Relaxed crystal structures

YGa4N5 (R3m), relaxed in r2SCAN:
{"group": "R3m", "cell": {"a": 3.237, "c": 40.287}, "sites": [["Y", "3a", 0, 0, 0], ["Ga", "3a", 0, 0, 0.195], ["Ga", "3a", 0, 0, 0.4003], ["Ga", "3a", 0, 0, 0.5925], ["Ga", "3a", 0, 0, 0.7975], ["N", "3a", 0, 0, 0.2427], ["N", "3a", 0, 0, 0.448], ["N", "3a", 0, 0, 0.6398], ["N", "3a", 0, 0, 0.715], ["N", "3a", 0, 0, 0.8453]]}

YGa4N5 (R3m), relaxed in r2SCAN:
{"group": "R3m", "cell": {"a": 3.263, "c": 39.866}, "sites": [["Y", "3a", 0, 0, 0], ["Ga", "3a", 0, 0, 0.7332], ["Ga", "3a", 0, 0, 0.4642], ["Ga", "3a", 0, 0, 0.8621], ["Ga", "3a", 0, 0, 0.5933], ["N", "3a", 0, 0, 0.3811], ["N", "3a", 0, 0, 0.7814], ["N", "3a", 0, 0, 0.5125], ["N", "3a", 0, 0, 0.9104], ["N", "3a", 0, 0, 0.6409]]}

YGa4N5 (Cmc21), relaxed in r2SCAN:
{"group": "Cmc2_1", "cell": {"a": 16.89, "b": 5.659, "c": 5.218}, "sites": [["Y", "4a", 0, 0.3053, 0.985], ["Ga", "8b", 0.2054, 0.3305, 0.0008], ["Ga", "8b", 0.3904, 0.3347, 0.0045], ["N", "4a", 0, 0.2958, 0.4358], ["N", "8b", 0.2005, 0.3424, 0.377], ["N", "8b", 0.3833, 0.3471, 0.3738]]}

YGa4N5 (Pmn21), relaxed in r2SCAN:
{"group": "Pmn2_1", "cell": {"a": 3.249, "b": 57.769, "c": 5.156}, "sites": [["Y", "2a", 0, 0.0148, 0.9517], ["Y", "2a", 0, 0.9548, 0.95], ["Y", "2a", 0, 0.0747, 0.9541], ["Y", "2a", 0, 0.8944, 0.9515], ["Ga", "2a", 0, 0.1278, -0.0159], ["Ga", "2a", 0, 0.1605, 0.4724], ["Ga", "2a", 0, 0.8246, 0.4771], ["Ga", "2a", 0, 0.7921, -0.0245], ["Ga", "2a", 0, 0.2231, -0.0236], ["Ga", "2a", 0, 0.2552, 0.4761], ["Ga", "2a", 0, 0.7293, 0.4763], ["Ga", "2a", 0, 0.6974, -0.0238], ["Ga", "2a", 0, 0.3181, -0.0237], ["Ga", "2a", 0, 0.3499, 0.4762], ["Ga", "2a", 0, 0.6344, 0.4763], ["Ga", "2a", 0, 0.6027, -0.0237], ["Ga", "2a", 0, 0.413, -0.0237], ["Ga", "2a", 0, 0.4448, 0.4763], ["Ga", "2a", 0, 0.5396, 0.4763], ["Ga", "2a", 0, 0.5078, -0.0237], ["N", "2a", 0, 0.0145, 0.4147], ["N", "2a", 0, 0.9544, 0.4174], ["N", "2a", 0, 0.074, 0.4099], ["N", "2a", 0, 0.8936, 0.4117], ["N", "2a", 0, 0.1298, 0.3513], ["N", "2a", 0, 0.1593, 0.8525], ["N", "2a", 0, 0.8237, 0.8544], ["N", "2a", 0, 0.7926, 0.3548], ["N", "2a", 0, 0.2234, 0.3549], ["N", "2a", 0, 0.2551, 0.855], ["N", "2a", 0, 0.7293, 0.855], ["N", "2a", 0, 0.6974, 0.355], ["N", "2a", 0, 0.318, 0.355], ["N", "2a", 0, 0.3501, 0.855], ["N", "2a", 0, 0.6346, 0.855], ["N", "2a", 0, 0.6025, 0.355], ["N", "2a", 0, 0.4128, 0.355], ["N", "2a", 0, 0.4449, 0.855], ["N", "2a", 0, 0.5398, 0.855], ["N", "2a", 0, 0.5077, 0.355]]}

YGa4N5 (Cmc21), relaxed in r2SCAN:
{"group": "Cmc2_1", "cell": {"a": 3.259, "b": 115.923, "c": 5.146}, "sites": [["Y", "4a", 0, 0.1986, 0.9666], ["Y", "4a", 0, 0.7122, 0.46], ["Y", "4a", 0, 0.2278, 0.9623], ["Y", "4a", 0, 0.7424, 0.4606], ["Ga", "4a", 0, 0.0079, -0.027], ["Ga", "4a", 0, 0.5157, 0.473], ["Ga", "4a", 0, 0.5315, -0.027], ["Ga", "4a", 0, 0.0393, 0.473], ["Ga", "4a", 0, 0.0551, -0.027], ["Ga", "4a", 0, 0.5629, 0.4729], ["Ga", "4a", 0, 0.5787, -0.0271], ["Ga", "4a", 0, 0.0866, 0.4729], ["Ga", "4a", 0, 0.1023, -0.0272], ["Ga", "4a", 0, 0.6102, 0.4729], ["Ga", "4a", 0, 0.6259, -0.0272], ["Ga", "4a", 0, 0.1339, 0.4729], ["Ga", "4a", 0, 0.1494, -0.0271], ["Ga", "4a", 0, 0.6577, 0.473], ["Ga", "4a", 0, 0.6727, -0.0272], ["Ga", "4a", 0, 0.1817, 0.4747], ["N", "4a", 0, 0.1985, 0.4136], ["N", "4a", 0, 0.7124, 0.9281], ["N", "4a", 0, 0.2278, 0.4241], ["N", "4a", 0, 0.7424, 0.9269], ["N", "4a", 0, 0.008, 0.3524], ["N", "4a", 0, 0.5156, 0.8523], ["N", "4a", 0, 0.5316, 0.3523], ["N", "4a", 0, 0.0392, 0.8523], ["N", "4a", 0, 0.0552, 0.3523], ["N", "4a", 0, 0.5628, 0.8522], ["N", "4a", 0, 0.5789, 0.3522], ["N", "4a", 0, 0.0864, 0.8522], ["N", "4a", 0, 0.1025, 0.3522], ["N", "4a", 0, 0.61, 0.8521], ["N", "4a", 0, 0.6262, 0.3522], ["N", "4a", 0, 0.1335, 0.852], ["N", "4a", 0, 0.1499, 0.3522], ["N", "4a", 0, 0.6569, 0.8517], ["N", "4a", 0, 0.6738, 0.3512], ["N", "4a", 0, 0.1801, 0.8506]]}

YGa4N5 (Pmn21), relaxed in r2SCAN:
{"group": "Pmn2_1", "cell": {"a": 3.247, "b": 14.485, "c": 5.191}, "sites": [["Y", "2a", 0, 0.9367, 0.9515], ["Ga", "2a", 0, 0.151, 0.9816], ["Ga", "2a", 0, 0.2813, 0.4735], ["Ga", "2a", 0, 0.6599, 0.4773], ["Ga", "2a", 0, 0.5295, 0.9763], ["N", "2a", 0, 0.9312, 0.406], ["N", "2a", 0, 0.1584, 0.3506], ["N", "2a", 0, 0.2766, 0.852], ["N", "2a", 0, 0.6557, 0.8536], ["N", "2a", 0, 0.5329, 0.3539]]}

YGa4N5 (Pca21), relaxed in r2SCAN:
{"group": "Pca2_1", "cell": {"a": 5.509, "b": 34.71, "c": 5.152}, "sites": [["Y", "4a", 0.0379, 0.0333, 0.965], ["Y", "4a", 0.5401, 0.0992, 0.9671], ["Ga", "4a", 0.0783, 0.1551, -0.0059], ["Ga", "4a", 0.5792, 0.2018, -0.0074], ["Ga", "4a", 0.0821, 0.247, -0.0068], ["Ga", "4a", 0.5827, 0.2934, -0.0068], ["Ga", "4a", 0.083, 0.3391, -0.0068], ["Ga", "4a", 0.5832, 0.3852, -0.0068], ["Ga", "4a", 0.0832, 0.4311, -0.0069], ["Ga", "4a", 0.5832, 0.477, -0.0069], ["N", "4a", 0.0454, 0.0328, 0.4365], ["N", "4a", 0.5408, 0.1, 0.4338], ["N", "4a", 0.093, 0.1577, 0.3676], ["N", "4a", 0.5883, 0.2008, 0.37], ["N", "4a", 0.0846, 0.2478, 0.3708], ["N", "4a", 0.5836, 0.2931, 0.3712], ["N", "4a", 0.0833, 0.3393, 0.371], ["N", "4a", 0.5832, 0.3851, 0.3711], ["N", "4a", 0.0831, 0.4311, 0.371], ["N", "4a", 0.5831, 0.477, 0.371]]}
